Relaxed point defects in ZnAl2Se4 (I-4)

Each is one defect in a periodic cell, named by the atoms that it adds and removes. Nearby atoms may have rearranged, and its site needn't be the most stable one. Unless it was free, the lattice is the bulk crystal's, which may come from another functional.

Be in place of one Al atom (Al15BeSe32Zn8, charge +1), relaxed in r2SCAN+rVV10:
56
Lattice="-11.0726 0 0 0 -11.0726 0 -5.5363 -5.5363 10.8507" pbc="T T T"
Zn -11.071 -11.061 0.012
Al -2.745 -8.36 0.091
Zn -5.541 -5.539 0.101
Al -8.338 -2.709 0.102
Se -9.574 -9.7 1.406
Se -1.414 -6.889 1.408
Se -9.66 -4.189 1.426
Se -1.492 -1.37 1.392
Se -4.078 -9.79 1.475
Se -7.016 -6.929 1.479
Se -4.057 -4.151 1.477
Se -6.993 -1.282 1.481
Al -11.067 -8.337 2.679
Al -5.527 -8.346 2.705
Al -11.086 -2.739 2.678
Al -5.542 -2.728 2.703
Se -9.714 -12.346 3.92
Se -12.437 -9.801 3.927
Se -4.123 -12.35 4.037
Se -6.956 -9.788 4.039
Se -4.139 -6.864 3.988
Se -9.724 -6.816 3.991
Se -12.43 -4.254 3.992
Se -6.932 -4.211 3.984
Be -11.076 -11.076 5.026
Zn -3.06 -3.108 5.147
Zn -8.02 -7.958 5.153
Zn -8.363 -13.795 5.342
Zn -13.78 -8.353 5.352
Al -5.536 -5.54 5.42
Al -5.54 -11.072 5.529
Al -11.077 -5.538 5.5
Se -6.898 -12.515 6.867
Se -4.175 -9.634 6.868
Se -12.39 -6.976 6.865
Se -6.808 -6.938 6.918
Se -9.752 -4.101 6.854
Se -4.26 -4.143 6.913
Se -11.871 -11.988 6.959
Se -10.27 -10.157 6.952
Al -8.421 -11.241 8.197
Al -13.723 -10.902 8.2
Al -13.829 -5.576 8.16
Al -8.316 -5.502 8.155
Se -15.135 -12.478 9.325
Se -7.005 -9.665 9.322
Se -12.424 -15.13 9.359
Se -6.897 -15.139 9.435
Se -15.258 -7 9.441
Se -9.722 -7.018 9.357
Se -9.754 -12.634 9.575
Se -12.399 -9.505 9.582
Al -13.818 -13.83 10.817
Zn -5.532 -11.069 10.752
Al -8.325 -8.32 10.816
Zn -11.074 -5.543 10.802

Be in place of one Al atom (Al15BeSe32Zn8, charge +2, atomic moments summing to 0.7 μB), loosely relaxed in r2SCAN+rVV10:
56
Lattice="-11.0726 0 0 0 -11.0726 0 -5.5363 -5.5363 10.8507" pbc="T T T"
Al -2.754 -8.356 0.071
Zn -5.538 -5.534 0.09
Al -8.347 -2.723 0.077
Se -9.57 -9.716 1.386
Se -1.434 -6.88 1.393
Se -9.652 -4.216 1.403
Se -1.474 -1.356 1.392
Se -4.059 -9.786 1.492
Se -7.01 -6.921 1.473
Se -4.06 -4.153 1.477
Se -7.016 -1.301 1.488
Al -11.069 -8.328 2.626
Al -11.074 -2.758 2.64
Al -5.526 -8.342 2.703
Al -5.547 -2.74 2.712
Se -9.706 -12.381 3.94
Se -12.433 -9.778 3.928
Se -4.123 -12.351 4.032
Se -6.963 -9.795 4.026
Se -9.731 -6.83 3.972
Se -4.144 -6.844 3.979
Se -12.425 -4.235 3.984
Se -6.94 -4.227 3.991
Be -11.06 -11.055 5.019
Zn -8.031 -7.971 5.141
Zn -3.063 -3.106 5.149
Zn -8.324 -13.806 5.375
Zn -2.754 -8.325 5.352
Al -5.541 -5.542 5.438
Al -5.547 -11.074 5.518
Al -11.086 -5.547 5.479
Se -12.386 -6.993 6.848
Se -9.763 -4.104 6.843
Se -6.883 -12.514 6.884
Se -11.861 -11.985 6.931
Se -10.266 -10.148 6.934
Se -4.18 -9.638 6.859
Se -6.827 -6.951 6.915
Se -4.255 -4.143 6.918
Al -13.825 -5.588 8.15
Al -8.422 -11.236 8.195
Al -13.719 -10.905 8.189
Al -8.326 -5.506 8.155
Se -15.131 -12.48 9.316
Se -7.008 -9.652 9.319
Se -12.418 -15.148 9.366
Se -6.901 -15.139 9.42
Se -15.266 -7.012 9.42
Se -9.739 -7.002 9.385
Se -9.77 -12.635 9.558
Se -12.385 -9.502 9.562
Zn -5.548 -11.077 10.73
Zn -11.078 -16.594 10.836
Zn -5.534 -16.598 10.833
Al -13.813 -13.818 10.812
Al -8.333 -8.31 10.825
